Relaxed structures: AgMg(110) on ZrO2(101) (tetragonal zirconia structure)

The metal film is strained to fit the substrate, and the learned potential PET-MAD placed it. DFT then relaxed the substrate's upper half and the film's two nearest planes, with the rest of the film rigid.

The strained film alone (24 Ag and 24 Mg atoms), relaxed in r2SCAN+rVV10:
48
Lattice="-6.3211 0 0 0 -14.374 0 0 0 27.93" pbc="T T F"
Mg -5.755 -12.512 15.256
Mg -2.591 -12.512 15.265
Mg -5.763 -7.729 15.264
Mg -2.605 -7.716 15.262
Mg -5.763 -2.923 15.265
Mg -2.604 -2.937 15.261
Ag -4.175 -10.117 15.421
Ag -1.021 -10.113 15.409
Ag -4.232 -5.327 15.405
Ag -0.974 -5.327 15.406
Ag -4.174 -0.536 15.421
Ag -1.021 -0.539 15.408
Ag -4.187 -12.498 17.648
Ag -1.019 -12.499 17.64
Ag -1.022 -7.709 17.649
Ag -4.178 -2.91 17.649
Ag -1.022 -2.916 17.649
Mg -5.761 -10.104 17.689
Mg -2.598 -10.108 17.69
Ag -4.178 -7.714 17.65
Mg -5.761 -5.312 17.701
Mg -2.602 -5.312 17.666
Mg -5.761 -0.52 17.688
Mg -2.597 -0.516 17.689
Mg -5.76 -12.491 20.021
Mg -2.6 -12.491 20.021
Ag -4.18 -10.095 20.021
Ag -1.019 -10.095 20.021
Mg -5.76 -7.699 20.021
Mg -2.6 -7.699 20.021
Ag -4.18 -5.304 20.021
Ag -1.019 -5.304 20.021
Mg -5.76 -2.908 20.021
Mg -2.6 -2.908 20.021
Ag -4.18 -0.512 20.021
Ag -1.019 -0.512 20.021
Ag -4.18 -12.491 22.346
Ag -1.019 -12.491 22.346
Mg -5.76 -10.095 22.346
Mg -2.6 -10.095 22.346
Ag -4.18 -7.699 22.346
Ag -1.019 -7.699 22.346
Mg -5.76 -5.304 22.346
Mg -2.6 -5.304 22.346
Ag -4.18 -2.908 22.346
Ag -1.019 -2.908 22.346
Mg -5.76 -0.512 22.346
Mg -2.6 -0.512 22.346

The substrate's slab alone (48 O and 24 Zr atoms), relaxed in r2SCAN+rVV10:
72
Lattice="-6.3211 0 0 0 -14.374 0 0 0 27.93" pbc="T T F"
O -1.021 -12.389 5.5
O -1.021 -8.796 5.5
O -1.021 -5.202 5.5
O -1.021 -1.609 5.5
O -4.515 -14.33 5.751
O -4.515 -10.736 5.751
O -4.515 -7.143 5.751
O -4.515 -3.549 5.751
Zr -5.489 -12.501 6.36
Zr -5.489 -8.908 6.36
Zr -5.489 -5.314 6.36
Zr -5.489 -1.721 6.36
Zr -2.247 -10.854 6.455
Zr -2.247 -7.261 6.455
Zr -2.247 -3.667 6.455
Zr -2.247 -0.074 6.455
O -3.082 -12.584 7.049
O -3.082 -8.99 7.049
O -3.082 -5.397 7.049
O -3.082 -1.803 7.049
O -0.366 -14.265 7.276
O -0.366 -10.671 7.276
O -0.366 -7.078 7.276
O -0.366 -3.484 7.276
O -5.256 -12.48 8.438
O -5.256 -8.886 8.438
O -5.256 -5.293 8.438
O -5.256 -1.7 8.438
O -2.499 -10.781 8.737
O -2.499 -7.187 8.737
O -2.499 -3.594 8.737
O -2.499 0 8.737
Zr -3.353 -12.577 9.327
Zr -0.193 -10.781 9.327
Zr -3.353 -8.984 9.327
Zr -0.193 -7.187 9.327
Zr -3.353 -5.39 9.327
Zr -0.193 -3.594 9.327
Zr -3.353 -1.797 9.327
Zr -0.193 0 9.327
O -1.084 -12.574 9.935
O -1.084 -8.98 9.935
O -1.084 -5.387 9.935
O -1.084 -1.793 9.935
O -4.619 -14.277 10.213
O -4.619 -10.683 10.213
O -4.619 -7.09 10.213
O -4.619 -3.496 10.213
O -3.198 -12.471 11.379
O -3.198 -8.877 11.379
O -3.198 -5.284 11.379
O -3.198 -1.69 11.379
O -0.461 -10.781 11.605
O -0.461 -7.188 11.605
O -0.461 -3.595 11.605
O -0.461 -0.001 11.605
Zr -1.315 -12.637 12.194
Zr -1.315 -9.043 12.194
Zr -1.315 -5.45 12.194
Zr -1.315 -1.856 12.194
Zr -4.395 -14.309 12.296
Zr -4.395 -10.715 12.296
Zr -4.395 -7.122 12.296
Zr -4.395 -3.528 12.296
O -5.363 -12.537 12.909
O -5.363 -8.943 12.909
O -5.363 -5.35 12.909
O -5.363 -1.756 12.909
O -2.532 -14.207 13.143
O -2.532 -10.613 13.143
O -2.532 -7.02 13.143
O -2.532 -3.426 13.143

The strained film alone (24 Ag and 24 Mg atoms), relaxed in r2SCAN+rVV10:
48
Lattice="-6.3211 0 0 0 -14.374 0 0 0 27.93" pbc="T T F"
Mg -5.421 -12.459 15.277
Mg -2.26 -12.459 15.277
Mg -5.421 -7.667 15.277
Mg -2.26 -7.667 15.277
Mg -5.421 -2.876 15.277
Mg -2.26 -2.876 15.277
Ag -3.841 -10.063 15.413
Ag -0.68 -10.063 15.413
Ag -3.841 -5.272 15.413
Ag -0.68 -5.272 15.413
Ag -3.841 -0.48 15.413
Ag -0.68 -0.48 15.413
Ag -3.841 -12.463 17.664
Ag -0.68 -12.463 17.664
Mg -5.421 -10.067 17.693
Mg -2.26 -10.067 17.693
Ag -3.841 -7.672 17.664
Ag -0.68 -7.672 17.665
Mg -5.421 -5.276 17.693
Mg -2.26 -5.276 17.693
Ag -3.841 -2.88 17.664
Ag -0.68 -2.88 17.665
Mg -5.421 -0.484 17.693
Mg -2.26 -0.484 17.693
Mg -5.42 -12.461 20.029
Mg -2.259 -12.461 20.029
Ag -3.839 -10.065 20.029
Ag -0.679 -10.065 20.029
Mg -5.42 -7.67 20.029
Mg -2.259 -7.67 20.029
Ag -3.839 -5.274 20.029
Ag -0.679 -5.274 20.029
Mg -5.42 -2.878 20.029
Mg -2.259 -2.878 20.029
Ag -3.839 -0.483 20.029
Ag -0.679 -0.483 20.029
Ag -3.839 -12.461 22.354
Ag -0.679 -12.461 22.354
Mg -5.42 -10.065 22.354
Mg -2.259 -10.065 22.354
Ag -3.839 -7.67 22.354
Ag -0.679 -7.67 22.354
Mg -5.42 -5.274 22.354
Mg -2.259 -5.274 22.354
Ag -3.839 -2.878 22.354
Ag -0.679 -2.878 22.354
Mg -5.42 -0.483 22.354
Mg -2.259 -0.483 22.354
